Relaxed structures from a DFT study of an ordered monolayer of the carboxylic acid C7H6O2 (R-COOH → RCOO* + ½ H2, R = phenyl) on bare Ru(0001)

They can include metastable forms, forms that only their symmetry keeps from distorting, and reference structures, such as a clean host or a free molecule. Many lattices were held, and may come from another functional. Learned potentials proposed many of the starting structures, and made any amorphous part.

A slab (14 C, 10 H, 4 O and 28 Ru atoms), relaxed in rev-vdW-DF2 with the first 14 atoms held:
56
Lattice="-9.4395 2.3357 0 0 -4.6713 0 0 0 30" pbc="T T F"
Ru -5.394 -3.114 1
Ru -2.697 -3.114 1
Ru 0 -3.114 1
Ru -6.742 -0.779 1
Ru -4.045 -0.779 1
Ru -1.349 -0.779 1
Ru -8.091 1.557 1
Ru -1.349 -3.893 3.126
Ru -8.091 -1.557 3.126
Ru -5.394 -1.557 3.126
Ru -2.697 -1.557 3.126
Ru 0 -1.557 3.126
Ru -6.742 0.779 3.126
Ru -4.045 0.779 3.126
Ru -5.394 -3.117 5.267
Ru -2.691 -3.117 5.266
Ru -9.438 -0.782 5.29
Ru -6.743 -0.778 5.271
Ru -4.043 -0.788 5.256
Ru -1.344 -0.778 5.272
Ru -8.089 1.553 5.289
Ru -5.341 -1.57 7.301
Ru -2.745 -1.569 7.301
Ru -6.712 0.761 7.348
Ru -4.043 0.775 7.309
Ru -1.376 -3.91 7.351
Ru -8.051 -1.546 7.362
Ru -0.035 -1.545 7.362
O -1.482 -4.16 9.414
O -7.797 -1.419 9.435
O -0.288 -1.417 9.431
O -6.61 0.514 9.408
C -7.106 -0.504 10.009
C -0.976 -0.503 10.011
H -2.627 -3.659 11.534
C -6.833 -0.628 11.462
C -1.227 -0.629 11.468
H -5.436 1.016 11.497
H -8.153 -2.308 11.71
H -9.339 0.03 11.685
C -5.946 0.256 12.093
C -2.104 0.252 12.118
C -7.492 -1.607 12.217
C -0.551 -1.608 12.208
C -5.753 0.174 13.47
C -2.269 0.166 13.499
C -7.31 -1.672 13.596
C -0.704 -1.676 13.589
H -2.927 -3.8 14.008
H -5.087 0.883 13.963
H -7.841 -2.432 14.173
H -0.159 -2.435 14.154
C -6.44 -0.778 14.226
C -1.564 -0.786 14.239
H -6.296 -0.823 15.309
H -1.685 -0.833 15.325

A slab (14 C, 10 H, 4 O and 28 Ru atoms), relaxed in rev-vdW-DF2 with the first 14 atoms held:
56
Lattice="-5.394 -4.6713 0 1.3485 -7.007 0 0 0 30" pbc="T T F"
Ru -4.045 -10.121 1
Ru -2.697 -7.786 1
Ru 0 -7.786 1
Ru -4.045 -5.45 1
Ru -1.348 -5.45 1
Ru -2.697 -3.114 1
Ru 0 -3.114 1
Ru -4.045 -8.564 3.126
Ru -1.348 -8.564 3.126
Ru -2.697 -6.228 3.126
Ru 0 -6.228 3.126
Ru -4.045 -3.893 3.126
Ru -1.348 -3.893 3.126
Ru 0 -1.557 3.126
Ru -4.046 -10.123 5.289
Ru -2.704 -7.787 5.265
Ru 0.013 -7.783 5.281
Ru -4.046 -5.466 5.28
Ru -1.351 -5.446 5.272
Ru -2.692 -3.122 5.263
Ru 0.006 -3.122 5.282
Ru -1.345 -8.563 7.28
Ru -2.69 -6.232 7.313
Ru -4.013 -3.89 7.346
Ru -1.357 -3.901 7.311
Ru -4.024 -8.573 7.381
Ru -0.031 -6.245 7.35
Ru -0.02 -1.57 7.374
O -0.132 -6.498 9.409
O -3.951 -3.671 9.41
O -3.687 -8.683 9.463
O -0.41 -1.494 9.451
C -3.078 -9.659 10.031
C 0.335 -7.525 10.025
C -2.91 -9.642 11.503
C 0.155 -7.558 11.495
H -0.641 -5.553 11.573
H -3.464 -4.642 11.564
H -3.638 -7.627 11.718
H -0.465 -2.568 11.69
C -3.286 -8.516 12.246
C -0.347 -6.427 12.16
C -3.766 -3.776 12.159
C -0.825 -1.687 12.227
C -0.434 -6.421 13.549
C -3.7 -3.802 13.548
C -3.21 -8.547 13.637
C -0.923 -1.677 13.617
H -0.802 -5.531 14.066
H -3.342 -4.701 14.058
H -3.498 -7.665 14.215
H -0.643 -2.567 14.186
C -2.758 -9.696 14.29
C -0.039 -7.546 14.279
H -2.71 -9.72 15.382
H -0.106 -7.539 15.37

A slab (14 C, 10 H, 4 O and 28 Ru atoms), relaxed in rev-vdW-DF2 with the first 14 atoms held:
56
Lattice="-9.4395 2.3357 0 0 -4.6713 0 0 0 30" pbc="T T F"
Ru -5.394 -3.114 1
Ru -2.697 -3.114 1
Ru 0 -3.114 1
Ru -6.742 -0.779 1
Ru -4.045 -0.779 1
Ru -1.349 -0.779 1
Ru -8.091 1.557 1
Ru -1.349 -3.893 3.126
Ru -8.091 -1.557 3.126
Ru -5.394 -1.557 3.126
Ru -2.697 -1.557 3.126
Ru 0 -1.557 3.126
Ru -6.742 0.779 3.126
Ru -4.045 0.779 3.126
Ru -5.397 -3.122 5.276
Ru -2.697 -3.115 5.262
Ru -9.434 -0.781 5.281
Ru -6.744 -0.781 5.28
Ru -4.041 -0.78 5.263
Ru -1.342 -0.786 5.277
Ru -8.089 1.549 5.287
Ru -8.088 -1.55 7.312
Ru -2.716 -1.577 7.295
Ru -4.022 0.759 7.295
Ru -1.363 -3.913 7.355
Ru -5.375 -1.578 7.355
Ru -0.01 -1.553 7.371
Ru -6.73 0.783 7.37
O -1.441 -4.156 9.431
O -5.307 -1.82 9.432
O -6.559 0.958 9.449
O -0.187 -1.377 9.451
C -5.872 -2.802 10.035
C -0.877 -0.468 10.035
C -5.712 -2.888 11.507
C -1.047 -0.555 11.506
H -2.466 -3.598 11.6
H -4.3 -1.254 11.614
H -9.157 0.104 11.691
H -7.037 0.102 11.678
C -4.857 -2.002 12.182
C -0.34 -1.521 12.234
C -1.91 0.328 12.174
C -6.42 0.814 12.228
C -4.743 -2.075 13.568
C -0.453 -1.572 13.621
C -2.032 0.26 13.559
C -6.315 0.758 13.616
H -2.699 -3.716 14.072
H -4.082 -1.378 14.088
H -9.34 0.007 14.183
H -6.867 -0.002 14.171
C -5.482 -3.018 14.289
C -1.293 -0.678 14.287
H -5.397 -3.063 15.378
H -1.383 -0.719 15.376

A slab (14 C, 10 H, 4 O and 32 Ru atoms), relaxed in rev-vdW-DF2 with the first 16 atoms held:
60
Lattice="-10.788 0 0 0 -4.6713 0 0 0 30" pbc="T T F"
Ru -8.091 -3.114 1
Ru -5.394 -3.114 1
Ru -2.697 -3.114 1
Ru 0 -3.114 1
Ru -9.44 -0.779 1
Ru -6.742 -0.779 1
Ru -4.045 -0.779 1
Ru -1.348 -0.779 1
Ru -9.44 -3.893 3.126
Ru -6.742 -3.893 3.126
Ru -4.045 -3.893 3.126
Ru -1.348 -3.893 3.126
Ru -8.091 -1.557 3.126
Ru -5.394 -1.557 3.126
Ru -2.697 -1.557 3.126
Ru 0 -1.557 3.126
Ru -8.091 -3.113 5.255
Ru -5.392 -3.127 5.259
Ru -2.696 -3.116 5.267
Ru -0.001 -3.12 5.281
Ru -9.44 -0.781 5.267
Ru -6.744 -0.792 5.259
Ru -4.046 -0.777 5.255
Ru -1.347 -0.785 5.281
Ru -9.409 -3.91 7.34
Ru -6.722 -3.898 7.317
Ru -4.099 -3.908 7.301
Ru -8.038 -1.573 7.301
Ru -5.415 -1.562 7.317
Ru -2.728 -1.574 7.34
Ru -1.382 -3.884 7.353
Ru -10.754 -1.549 7.354
O -9.315 -4.166 9.399
O -1.626 -3.755 9.424
O -2.825 -1.828 9.401
O -10.513 -1.423 9.426
C -2.355 -2.866 9.99
C -9.788 -0.529 9.991
H -7.835 -3.917 11.325
H -4.332 -1.609 11.312
C -2.75 -3.075 11.406
C -9.406 -0.725 11.412
H -1.282 -4.616 11.756
H -0.075 -2.278 11.757
C -3.825 -2.347 11.939
C -8.346 -4.652 11.952
C -2.093 -4.032 12.193
C -10.066 -1.679 12.2
C -4.234 -2.576 13.251
C -7.958 -0.188 13.275
C -2.485 -4.234 13.514
C -9.695 -1.859 13.531
H -7.128 -4.282 13.69
H -5.078 -2.012 13.658
C -3.559 -3.509 14.043
H -10.216 -2.602 14.141
C -8.64 -1.115 14.069
H -1.968 -0.308 14.123
H -3.876 -3.68 15.076
H -8.343 -1.263 15.11

A slab (14 C, 10 H, 4 O and 32 Ru atoms), relaxed in rev-vdW-DF2 with the first 16 atoms held:
60
Lattice="0 9.3427 0 -5.394 0 0 0 0 30" pbc="T T F"
Ru -2.697 1.557 1
Ru 0 1.557 1
Ru -4.045 3.893 1
Ru -1.349 3.893 1
Ru -2.697 6.228 1
Ru 0 6.228 1
Ru -4.045 8.564 1
Ru -1.349 8.564 1
Ru -4.045 0.779 3.126
Ru -1.349 0.779 3.126
Ru -2.697 3.114 3.126
Ru 0 3.114 3.126
Ru -4.045 5.45 3.126
Ru -1.349 5.45 3.126
Ru -2.697 7.786 3.126
Ru 0 7.786 3.126
Ru -2.698 1.551 5.259
Ru 0 1.553 5.272
Ru -4.043 3.885 5.27
Ru -1.349 3.885 5.263
Ru -5.393 6.222 5.259
Ru -2.696 6.225 5.271
Ru -4.046 8.557 5.27
Ru -1.347 8.557 5.263
Ru -1.332 0.783 7.305
Ru -2.665 3.1 7.308
Ru -1.365 5.454 7.304
Ru -0.031 7.771 7.308
Ru -4.045 0.755 7.361
Ru -0.008 3.125 7.367
Ru -4.046 5.426 7.359
Ru -2.688 7.796 7.366
O -3.914 0.6 9.442
O -5.388 3.352 9.45
O -4.174 5.272 9.438
O -2.7 8.024 9.447
C -4.856 4.363 10.035
C -3.23 9.033 10.035
C -5.072 4.517 11.494
C -3.007 9.185 11.494
H -1.212 2.996 11.588
H -1.458 7.678 11.568
H -4.488 1.397 11.693
H -3.604 6.088 11.674
C -2.034 8.407 12.143
C -3.742 0.795 12.216
C -0.636 3.732 12.155
C -4.339 5.48 12.206
C -0.855 3.912 13.52
C -1.803 8.584 13.506
C -3.515 0.958 13.581
C -4.554 5.645 13.573
H -1.612 3.309 14.028
H -1.035 7.988 14.005
H -4.097 1.696 14.139
H -3.973 6.391 14.122
C -2.544 0.184 14.227
C -0.116 4.864 14.23
H -2.36 0.32 15.296
H -0.289 4.999 15.301

A slab (14 C, 10 H, 4 O and 32 Ru atoms), relaxed in rev-vdW-DF2 with the first 16 atoms held:
60
Lattice="-6.7425 -2.3357 0 1.3485 -7.007 0 0 0 30" pbc="T T F"
Ru -5.394 -7.786 1
Ru -2.697 -7.786 1
Ru -4.045 -5.45 1
Ru -1.349 -5.45 1
Ru -5.394 -3.114 1
Ru -2.697 -3.114 1
Ru 0 -3.114 1
Ru -1.349 -0.779 1
Ru -4.045 -8.564 3.126
Ru -5.394 -6.228 3.126
Ru -2.697 -6.228 3.126
Ru 0 -6.228 3.126
Ru -4.046 -3.893 3.126
Ru -1.349 -3.893 3.126
Ru -2.697 -1.557 3.126
Ru 0 -1.557 3.126
Ru -5.392 -7.785 5.27
Ru -2.711 -7.788 5.268
Ru -4.05 -5.454 5.269
Ru -1.354 -5.452 5.266
Ru -5.402 -3.113 5.285
Ru -2.7 -3.117 5.253
Ru 0 -3.111 5.272
Ru -1.349 -0.771 5.268
Ru -2.664 -6.232 7.317
Ru -0.039 -6.222 7.315
Ru -1.368 -3.92 7.298
Ru -2.684 -1.519 7.298
Ru -4.032 -8.569 7.373
Ru -5.418 -6.232 7.362
Ru -4.021 -3.877 7.35
Ru -0.03 -1.578 7.352
O -3.74 -8.671 9.445
O -5.719 -6.156 9.436
O -3.949 -3.63 9.416
O -0.136 -1.867 9.412
C 0.364 -2.887 10.015
C -4.439 -2.607 10.022
C 0.145 -2.982 11.478
C -4.226 -2.526 11.486
H -3.566 -7.495 11.616
H 0.853 -5.013 11.594
H -3.466 -4.541 11.627
H -0.636 -0.975 11.631
C -3.201 -8.357 12.179
C 0.474 -4.161 12.162
C -3.729 -3.638 12.184
C -0.369 -1.88 12.182
C 0.318 -4.225 13.546
C -3.057 -8.307 13.564
C -3.601 -3.586 13.568
C -0.51 -1.948 13.564
H -3.313 -7.391 14.103
H 0.578 -5.144 14.078
H -3.226 -4.457 14.111
H -0.899 -1.087 14.112
C -0.161 -3.116 14.249
C -3.945 -2.421 14.261
H -0.272 -3.165 15.335
H -3.844 -2.385 15.349

A slab (7 C, 5 H, 2 O and 20 Ru atoms), relaxed in rev-vdW-DF2 with the first 10 atoms held:
34
Lattice="-6.7425 -2.3357 0 0 -4.6713 0 0 0 30" pbc="T T F"
Ru -4.045 -5.45 1
Ru -5.394 -3.114 1
Ru -2.697 -3.114 1
Ru 0 -3.114 1
Ru -1.349 -0.779 1
Ru -5.394 -6.228 3.126
Ru -4.045 -3.893 3.126
Ru -1.349 -3.893 3.126
Ru -2.697 -1.557 3.126
Ru 0 -1.557 3.126
Ru -4.048 -5.455 5.273
Ru -6.738 -5.449 5.273
Ru -5.391 -3.118 5.274
Ru -2.7 -3.122 5.277
Ru -1.346 -0.784 5.266
Ru -1.35 -3.893 7.324
Ru -0.046 -1.567 7.318
Ru -2.64 -1.55 7.313
Ru -5.408 -6.254 7.366
Ru -4.032 -3.892 7.369
O -5.357 -6.467 9.441
O -4.091 -3.68 9.443
C -4.716 -2.732 10.039
C -4.699 -2.72 11.521
H -6.319 -5.973 11.668
H -3.074 -4.132 11.655
C -5.612 -6.591 12.226
C -3.771 -3.508 12.218
C -5.603 -6.595 13.619
C -3.752 -3.488 13.611
H -6.317 -5.975 14.166
H -3.028 -4.101 14.152
C -4.672 -2.702 14.312
H -4.662 -2.696 15.405

A slab (7 C, 5 H, 2 O and 20 Ru atoms), relaxed in rev-vdW-DF2 with the first 10 atoms held:
34
Lattice="-6.7425 -2.3357 0 0 -4.6713 0 0 0 30" pbc="T T F"
Ru -4.045 -5.45 1
Ru -5.394 -3.114 1
Ru -2.697 -3.114 1
Ru 0 -3.114 1
Ru -1.349 -0.779 1
Ru -5.394 -6.228 3.126
Ru -4.045 -3.893 3.126
Ru -1.349 -3.893 3.126
Ru -2.697 -1.557 3.126
Ru 0 -1.557 3.126
Ru -6.742 -5.446 5.269
Ru -4.051 -5.447 5.269
Ru -5.386 -3.111 5.27
Ru -2.696 -3.111 5.269
Ru -1.346 -0.781 5.282
Ru -5.383 -6.224 7.317
Ru -4.054 -3.888 7.317
Ru -1.347 -3.892 7.304
Ru -6.739 -3.887 7.384
Ru -2.698 -1.552 7.38
O -2.486 -1.501 9.458
O -0.217 -1.501 9.467
C -1.354 -1.485 10.062
C -1.364 -1.433 11.543
H -5.955 -3.748 11.704
H -3.518 -1.439 11.663
C -2.587 -1.412 12.233
C -0.155 -1.398 12.255
C -2.596 -1.358 13.625
C -0.174 -1.342 13.647
H -5.974 -3.649 14.201
H -3.548 -1.342 14.161
C -1.391 -1.322 14.334
H -1.402 -1.276 15.425

A slab (7 C, 5 H, 2 O and 20 Ru atoms), relaxed in rev-vdW-DF2 with the first 10 atoms held:
34
Lattice="-6.7425 -2.3357 0 0 -4.6713 0 0 0 30" pbc="T T F"
Ru -4.045 -5.45 1
Ru -5.394 -3.114 1
Ru -2.697 -3.114 1
Ru 0 -3.114 1
Ru -1.349 -0.779 1
Ru -5.394 -6.228 3.126
Ru -4.045 -3.893 3.126
Ru -1.349 -3.893 3.126
Ru -2.697 -1.557 3.126
Ru 0 -1.557 3.126
Ru -6.74 -5.453 5.274
Ru -4.048 -5.457 5.277
Ru -5.396 -3.12 5.272
Ru -2.693 -3.12 5.267
Ru -1.344 -0.779 5.272
Ru -3.989 -3.884 7.314
Ru -1.394 -3.901 7.319
Ru -2.697 -1.558 7.327
Ru -5.384 -6.231 7.367
Ru -0.009 -1.578 7.367
O -5.511 -6.063 9.448
O -6.628 -4.086 9.454
C -6.066 -5.073 10.038
C -6.06 -5.085 11.529
H -0.838 -4.282 11.652
H -4.54 -3.555 11.682
C -5.189 -4.243 12.23
C -0.178 -3.615 12.214
C -5.166 -4.287 13.625
C -0.174 -3.626 13.609
H -0.848 -4.297 14.145
H -4.481 -3.638 14.174
C -6.033 -5.14 14.313
H -6.02 -5.164 15.406
